Relaxed point defects in CsAgTe (P213)

Each is one defect in a periodic cell, named by the atoms that it adds and removes. Nearby atoms may have rearranged, and its site needn't be the most stable one. Unless it was free, the lattice is the bulk crystal's, which may come from another functional.

Cs in place of one Te atom (Ag16Cs17Te15, charge +3), loosely relaxed in r2SCAN:
48
Lattice="7.6993 -7.6993 -7.6993 7.6993 7.6993 -7.6993 7.6993 -7.6993 7.6993" pbc="T T T"
Cs 10.477 -0.954 -10.4
Te 14.073 -1.279 -9.098
Cs 20.049 -4.658 -8.77
Cs 12.527 -4.804 -8.691
Ag 16.179 -3.029 -8.593
Ag 8.489 -3.12 -8.455
Ag 9.342 3.982 -8.437
Ag 12.333 -0.834 -7.027
Ag 12.298 -8.461 -6.935
Cs 16.236 -6.752 -6.841
Cs 8.568 0.828 -6.752
Te 17.918 -2.568 -6.471
Cs 9.034 -6.368 -6.377
Te 10.258 -2.55 -6.382
Ag 19.378 -8.458 -6.056
Te 20.782 -6.369 -5.402
Te 12.856 -6.385 -5.163
Cs 14.402 -2.92 -5.178
Te 12.462 1.203 -5.123
Cs 14.427 -10.42 -4.908
Ag 18.577 -4.739 -4.882
Cs 6.721 -2.873 -4.817
Ag 10.495 3.192 -4.737
Cs 6.635 4.653 -4.679
Ag 10.904 -4.5 -4.478
Ag 14.568 -7 -3.082
Ag 6.936 -6.902 -3.134
Cs 3.037 -1.072 -3.038
Ag 6.797 0.778 -3.048
Cs 10.585 -8.667 -2.865
Te 16.593 -5.081 -2.902
Cs 10.213 -0.994 -2.935
Te 8.911 2.518 -2.568
Te 9.006 -5.143 -2.532
Te 14.124 -9.077 -1.345
Te 6.344 -1.34 -1.295
Cs 12.476 -5.177 -1.001
Cs 5.002 -4.905 -0.969
Cs 14.514 -0.902 -0.889
Ag 8.421 -3.064 -0.796
Ag 12.372 -8.6 0.768
Cs 8.648 -6.837 0.836
Te 10.328 -2.931 1.225
Te 2.324 -2.294 1.33
Te 12.818 -6.472 2.508
Ag 10.641 -4.916 3.214
Ag 6.91 -6.079 3.972
Te 8.988 -5.412 5.404

Cs in place of one Te atom (Ag16Cs17Te15, charge -1), relaxed in r2SCAN:
48
Lattice="7.6993 -7.6993 -7.6993 7.6993 7.6993 -7.6993 7.6993 -7.6993 7.6993" pbc="T T T"
Ag 14.558 0.788 -10.88
Te 16.705 -5.147 -10.223
Te 14.016 -1.349 -9.193
Cs 12.393 -4.774 -8.664
Ag 16.177 -3.016 -8.528
Ag 8.281 -2.816 -8.074
Ag 12.562 -0.746 -6.933
Ag 12.46 -8.568 -6.783
Cs 16.268 -6.806 -6.813
Cs 8.622 1.185 -6.8
Te 18.007 -2.668 -6.43
Ag 19.372 -8.609 -6.291
Cs 9.115 -6.751 -6.342
Te 10.327 -2.277 -6.242
Te 20.835 -6.535 -5.567
Te 12.916 -6.31 -5.151
Te 5.131 1.258 -5.022
Ag 18.676 -4.915 -4.903
Te 12.762 1.097 -4.865
Cs 6.785 4.69 -4.92
Cs 6.651 -2.892 -4.819
Cs 14.466 -10.696 -4.653
Ag 10.925 -4.43 -4.652
Cs 14.675 -2.882 -4.668
Ag 10.8 3.057 -4.649
Ag 14.79 -6.703 -3.123
Cs 10.642 -8.634 -3.024
Ag 6.909 0.786 -2.997
Cs 18.123 -8.971 -2.762
Cs 2.823 -1.136 -2.818
Cs 10.273 -0.975 -2.752
Te 17.091 -5.293 -2.715
Te 8.948 -5.084 -2.73
Te 16.428 -12.732 -1.892
Cs 13.935 -0.113 -1.426
Te 14.056 -8.721 -1.31
Te 6.38 -1.362 -1.294
Cs 12.519 -12.094 -1.131
Cs 12.41 -5.015 -0.906
Ag 15.551 -3.137 -0.908
Ag 8.432 -3.141 -0.761
Cs 4.901 -4.897 -0.707
Cs 8.89 -7.056 0.334
Ag 12.347 -8.492 0.892
Te 2.637 -2.6 1.288
Te 10.128 -3.029 1.409
Ag 10.248 -5.47 3.148
Ag 7.755 -6.353 3.403

Cs in place of one Te atom (Ag16Cs17Te15, charge -3), loosely relaxed in r2SCAN:
48
Lattice="7.6993 -7.6993 -7.6993 7.6993 7.6993 -7.6993 7.6993 -7.6993 7.6993" pbc="T T T"
Te 12.983 1.296 -12.814
Cs 14.101 -2.715 -12.48
Te 16.453 -4.867 -10.304
Te 14.019 -1.167 -8.868
Cs 12.41 -4.654 -8.541
Ag 8.704 -2.902 -8.514
Ag 16.252 -2.778 -8.546
Cs 12.453 2.928 -8.447
Cs 8.173 -7.227 -7.265
Cs 16.554 -6.781 -6.844
Cs 8.569 1.165 -6.793
Ag 12.497 -8.528 -6.711
Ag 12.312 -0.696 -6.708
Te 10.225 -2.462 -6.233
Cs 14.882 -3.044 -5.38
Te 12.96 -6.27 -5.154
Te 5.073 1.078 -4.925
Te 12.72 1.33 -4.923
Ag 18.559 -4.74 -4.707
Cs 6.834 -3.015 -4.67
Ag 10.667 3.139 -4.687
Ag 10.722 -4.696 -4.644
Ag 15.165 0.033 -3.248
Ag 14.752 -6.708 -3.081
Cs 10.711 -8.557 -2.994
Cs 18.344 -8.484 -2.968
Cs 9.938 -0.517 -3.043
Ag 6.866 -6.723 -2.904
Ag 6.772 0.858 -2.803
Cs 2.935 -1.302 -2.735
Te 16.778 -4.951 -2.637
Cs 12.888 -2.39 -2.46
Te 16.765 -12.783 -2.436
Te 9.116 -5.173 -2.42
Te 14.261 -8.887 -1.404
Cs 12.666 -12.45 -1.317
Te 6.511 -1.373 -1.172
Ag 8.688 -3.058 -0.679
Cs 12.381 -5.376 -0.573
Ag 15.415 -3.225 -0.297
Ag 12.117 -0.211 0.02
Ag 12.626 -8.613 0.808
Te 10.52 -10.331 1.124
Cs 8.615 -6.858 1.173
Te 10.477 -2.641 1.336
Te 2.596 -2.432 1.333
Cs 6.944 -2.99 2.924
Ag 10.71 -4.708 3.117

Ag in place of one Te atom (Ag17Cs16Te15, charge +1), relaxed in r2SCAN:
48
Lattice="7.6993 -7.6993 -7.6993 7.6993 7.6993 -7.6993 7.6993 -7.6993 7.6993" pbc="T T T"
Cs 14.436 -2.94 -12.452
Te 16.679 -5.157 -10.233
Te 14.057 -1.3 -9.04
Cs 12.494 -4.779 -8.643
Cs 12.462 2.897 -8.626
Ag 8.523 -3.051 -8.516
Ag 16.197 -3.013 -8.522
Ag 8.579 4.636 -8.518
Ag 12.342 -0.845 -6.917
Ag 20.005 -8.511 -6.792
Cs 16.307 -6.773 -6.782
Cs 8.617 0.917 -6.789
Cs 8.733 -6.644 -6.656
Te 10.216 -2.538 -6.366
Te 17.921 -2.526 -6.393
Te 10.176 5.22 -6.386
Te 12.851 -6.367 -5.185
Te 20.593 -6.365 -5.225
Te 12.771 1.254 -5.118
Cs 6.753 -2.893 -4.781
Cs 14.431 -2.855 -4.821
Ag 18.422 -4.68 -4.715
Ag 10.663 3.047 -4.69
Ag 10.754 -4.637 -4.622
Ag 14.544 -6.893 -3.054
Ag 6.876 -6.872 -3.045
Ag 6.859 0.813 -3.034
Cs 10.61 -8.633 -2.893
Cs 18.278 -8.611 -2.925
Cs 2.942 -0.951 -2.935
Cs 10.556 -0.938 -2.865
Te 16.634 -5.088 -2.601
Te 9.012 -5.172 -2.525
Te 14.106 -9.027 -1.345
Te 6.38 -1.328 -1.31
Ag 14.235 -1.129 -1.133
Cs 12.439 -12.437 -0.948
Cs 12.518 -4.814 -0.948
Ag 8.498 -3.042 -0.829
Ag 12.38 -8.539 0.794
Ag 4.658 -0.806 0.803
Cs 8.608 -6.778 0.917
Te 10.291 -2.602 1.267
Te 12.851 -6.401 2.517
Cs 6.759 -2.925 2.887
Ag 10.701 -4.725 3.038
Ag 6.854 -6.792 4.607
Te 9.006 -5.237 5.207

Ag in place of one Te atom (Ag17Cs16Te15, charge -1), relaxed in r2SCAN:
48
Lattice="7.6993 -7.6993 -7.6993 7.6993 7.6993 -7.6993 7.6993 -7.6993 7.6993" pbc="T T T"
Te 12.943 1.302 -12.942
Ag 14.587 0.789 -10.754
Te 14.104 -1.333 -9.027
Cs 12.451 -4.775 -8.667
Ag 16.231 -3.04 -8.507
Cs 8.646 -6.777 -6.855
Ag 12.353 -0.859 -6.909
Ag 12.399 -8.482 -6.832
Cs 16.355 -6.771 -6.789
Cs 8.641 0.974 -6.778
Te 10.205 -2.552 -6.382
Te 17.913 -2.536 -6.348
Te 12.815 1.324 -5.269
Te 12.911 -6.298 -5.181
Cs 6.763 -2.904 -4.768
Cs 6.772 4.744 -4.829
Ag 10.714 -4.679 -4.66
Ag 18.473 -4.719 -4.706
Ag 10.751 3.075 -4.656
Cs 14.48 -2.813 -4.577
Ag 14.647 -6.897 -3.081
Cs 18.359 -8.652 -2.98
Ag 6.887 0.819 -3.03
Cs 10.642 -8.611 -2.931
Cs 10.692 -0.883 -2.921
Ag 14.315 0.805 -2.888
Te 16.784 -5.206 -2.575
Te 9.003 -5.177 -2.529
Te 9.008 2.539 -2.543
Te 14.118 -9.009 -1.338
Te 6.376 -1.304 -1.312
Ag 14.184 -1.254 -1.164
Cs 4.777 -4.773 -0.953
Cs 12.446 -12.396 -0.945
Ag 16.253 -10.764 -0.876
Cs 12.544 -4.87 -0.923
Ag 8.517 -3.007 -0.866
Ag 15.919 -3.208 -0.644
Ag 12.372 -8.559 0.788
Ag 12.308 -0.756 0.754
Cs 8.623 -6.762 0.979
Te 10.311 -2.569 1.221
Te 2.598 -2.511 1.325
Te 12.83 -6.456 2.559
Cs 6.763 -2.926 2.865
Ag 10.761 -4.642 3.057
Cs 10.475 -8.731 4.914
Te 8.933 -5.192 5.072

Ag in place of one Te atom (Ag17Cs16Te15, charge -3), loosely relaxed in r2SCAN:
48
Lattice="7.6993 -7.6993 -7.6993 7.6993 7.6993 -7.6993 7.6993 -7.6993 7.6993" pbc="T T T"
Te 12.865 1.334 -12.802
Cs 10.712 -0.964 -10.662
Te 14.139 -1.318 -9.012
Cs 20.3 -4.951 -8.739
Cs 12.473 -4.74 -8.618
Ag 16.236 -3.061 -8.503
Ag 8.61 -2.935 -8.51
Cs 8.394 -6.991 -7.001
Ag 12.362 -0.791 -6.924
Cs 16.458 -6.801 -6.77
Cs 8.654 1.029 -6.772
Te 17.966 -2.572 -6.387
Te 10.255 -2.516 -6.302
Te 12.788 1.358 -5.257
Te 12.897 -6.379 -5.202
Te 5.186 1.338 -5.171
Cs 6.662 4.9 -4.937
Cs 6.766 -2.936 -4.779
Cs 14.384 -10.642 -4.701
Ag 10.695 -4.759 -4.705
Cs 14.522 -2.929 -4.654
Ag 18.47 -4.648 -4.59
Ag 10.769 3.123 -4.635
Ag 14.763 0.462 -3.165
Ag 14.561 -6.962 -3.053
Ag 6.87 -6.815 -2.999
Ag 6.877 0.851 -3.025
Cs 10.62 -8.634 -2.916
Cs 10.764 -0.882 -2.885
Te 16.727 -5.334 -2.568
Te 16.693 -12.772 -2.495
Te 9.065 -5.173 -2.488
Te 9.018 2.539 -2.547
Te 14.069 -9.029 -1.265
Te 6.383 -1.284 -1.324
Ag 14.105 -1.262 -1.268
Cs 4.718 -4.705 -0.946
Cs 12.533 -4.597 -0.869
Ag 15.964 -3.088 -0.866
Ag 8.479 -3.042 -0.789
Ag 12.23 -0.784 0.508
Ag 12.335 -8.475 0.822
Ag 4.65 -0.845 0.835
Cs 8.623 -6.758 1.057
Te 2.537 -2.528 1.311
Te 10.066 -2.628 1.417
Ag 10.779 -4.647 3.154
Cs 10.56 -8.643 4.799

Ag in place of one Te atom (Ag17Cs16Te15, charge -2, atomic moments summing to 0.4 μB), relaxed in r2SCAN:
48
Lattice="7.6993 -7.6993 -7.6993 7.6993 7.6993 -7.6993 7.6993 -7.6993 7.6993" pbc="T T T"
Cs 10.666 -0.936 -10.661
Ag 14.539 0.848 -10.73
Te 14.113 -1.311 -9.001
Cs 20.309 -4.916 -8.739
Cs 12.457 -4.752 -8.614
Ag 16.227 -3.052 -8.516
Ag 8.604 -2.973 -8.503
Ag 12.397 -8.511 -6.866
Cs 8.489 -6.885 -6.948
Ag 12.338 -0.801 -6.915
Cs 16.406 -6.786 -6.775
Cs 8.643 0.994 -6.762
Te 17.968 -2.586 -6.394
Te 10.238 -2.517 -6.294
Te 12.775 1.389 -5.309
Te 20.553 -6.438 -5.175
Te 12.891 -6.345 -5.17
Cs 14.404 -10.628 -4.762
Cs 6.751 -2.945 -4.771
Cs 6.743 4.789 -4.806
Ag 10.691 -4.725 -4.658
Ag 18.456 -4.711 -4.655
Cs 14.501 -2.874 -4.696
Ag 10.714 3.109 -4.686
Ag 14.638 0.572 -3.146
Ag 6.892 0.849 -3.057
Ag 14.588 -6.903 -3.036
Cs 10.634 -8.615 -2.908
Cs 10.832 -0.882 -2.868
Te 16.722 -5.206 -2.557
Te 16.697 -12.767 -2.543
Te 9.008 -5.187 -2.493
Te 9.045 2.52 -2.534
Te 14.104 -9.016 -1.296
Te 6.379 -1.279 -1.346
Ag 14.189 -1.243 -1.281
Cs 4.741 -4.697 -0.988
Cs 12.481 -4.709 -0.876
Ag 8.485 -3.022 -0.825
Ag 15.91 -3.176 -0.666
Ag 12.382 -0.932 0.649
Ag 12.369 -8.519 0.815
Cs 8.623 -6.761 1.052
Te 10.141 -2.569 1.338
Te 2.548 -2.478 1.308
Te 12.841 -6.391 2.534
Ag 10.755 -4.629 3.087
Cs 10.473 -8.679 4.844

Te in place of one Ag atom (Ag35Cs36Te37, charge +1), relaxed in r2SCAN:
108
Lattice="0 -7.6993 -15.3986 -15.3986 0 7.6993 -7.6993 15.3986 0" pbc="T T T"
Te -5.162 -2.529 -14.093
Te -2.55 -6.382 -12.892
Cs -8.665 4.755 -12.484
Ag -4.674 -4.658 -12.378
Ag -4.681 3.02 -12.362
Ag -8.491 -6.871 -10.742
Cs -12.479 -0.907 -10.66
Ag -8.531 0.814 -10.72
Ag -8.619 8.485 -10.738
Cs -4.804 -0.934 -10.614
Cs -12.477 6.768 -10.607
Te -6.376 -5.146 -10.242
Te -14.079 2.544 -10.242
Te -6.398 2.531 -10.23
Te -9.025 -1.346 -9.031
Te -16.685 6.407 -9.003
Te -8.991 6.388 -8.989
Cs -10.58 -4.847 -8.718
Cs -2.942 -4.769 -8.61
Ag -14.607 -3.04 -8.626
Cs -18.318 2.922 -8.639
Cs -10.617 2.922 -8.634
Ag -6.874 -3.029 -8.513
Ag -6.872 4.644 -8.494
Ag -14.563 4.67 -8.525
Cs -14.562 -6.859 -6.861
Ag -18.445 -0.801 -6.876
Ag -3.016 -0.824 -6.884
Ag -10.617 -0.695 -6.888
Ag -18.436 6.773 -6.904
Ag -10.718 6.874 -6.864
Cs -6.758 0.935 -6.759
Cs -14.497 1.051 -6.768
Cs -14.349 8.637 -6.799
Cs -6.759 8.597 -6.652
Te -12.84 -2.4 -6.553
Te -5.162 -2.524 -6.391
Te -20.598 5.149 -6.378
Te -12.857 5.163 -6.386
Te -5.149 5.156 -6.382
Te -17.942 1.318 -5.153
Te -2.533 1.309 -5.175
Te -10.23 9.011 -5.157
Te -10.221 1.361 -5.121
Te -17.804 8.849 -5.139
Cs -16.409 -2.88 -4.849
Cs -8.602 -2.921 -4.758
Cs -16.303 4.75 -4.769
Cs -8.612 4.803 -4.76
Cs -8.629 12.473 -4.784
Te -12.334 -4.638 -4.653
Ag -12.383 3.049 -4.651
Ag -4.668 3.018 -4.669
Ag -12.345 10.747 -4.686
Ag -16.212 0.825 -3.034
Ag -8.505 0.831 -2.996
Ag -8.524 8.521 -3.017
Cs -12.449 -0.909 -2.92
Cs -4.788 -0.924 -2.925
Cs -20.246 6.684 -2.876
Cs -12.463 6.766 -2.906
Cs -4.784 6.764 -2.907
Ag -16.092 8.52 -2.921
Te -14.084 2.532 -2.522
Te -6.376 2.546 -2.531
Te -6.386 10.23 -2.531
Te -14.033 10.282 -2.524
Te -21.937 10.251 -2.416
Te -16.724 -1.326 -1.343
Te -9.001 -1.313 -1.307
Te -16.742 6.374 -1.328
Te -9.014 6.393 -1.303
Te -9.044 14.058 -1.349
Cs -2.926 2.918 -0.961
Cs -18.318 2.898 -0.934
Cs -10.615 2.932 -0.923
Cs -18.316 10.645 -0.91
Cs -10.593 10.604 -0.912
Ag -14.588 4.676 -0.826
Ag -6.88 4.681 -0.827
Ag -14.557 12.396 -0.79
Ag -6.899 12.368 -0.833
Ag -14.583 -2.932 -0.71
Ag -10.696 -0.803 0.829
Ag -18.425 6.883 0.828
Ag -10.735 6.873 0.822
Ag -10.726 14.563 0.802
Cs -14.466 0.938 0.941
Cs -6.758 0.939 0.938
Cs -14.459 8.639 0.94
Cs -6.777 8.633 0.933
Te -12.878 5.168 1.304
Te -12.854 12.868 1.341
Te -12.822 -2.526 1.351
Te -17.93 9.009 2.54
Te -10.235 8.999 2.541
Te -10.231 1.322 2.552
Cs -16.336 4.779 2.907
Cs -8.629 4.793 2.885
Cs -16.319 12.479 2.922
Ag -12.37 3.039 3.01
Ag -20.062 10.717 3.049
Ag -12.359 10.721 3.028
Ag -16.233 0.803 4.66
Ag -16.214 8.533 4.669
Cs -20.174 14.446 4.794
Te -14.079 2.505 5.144
Te -16.705 6.411 6.402
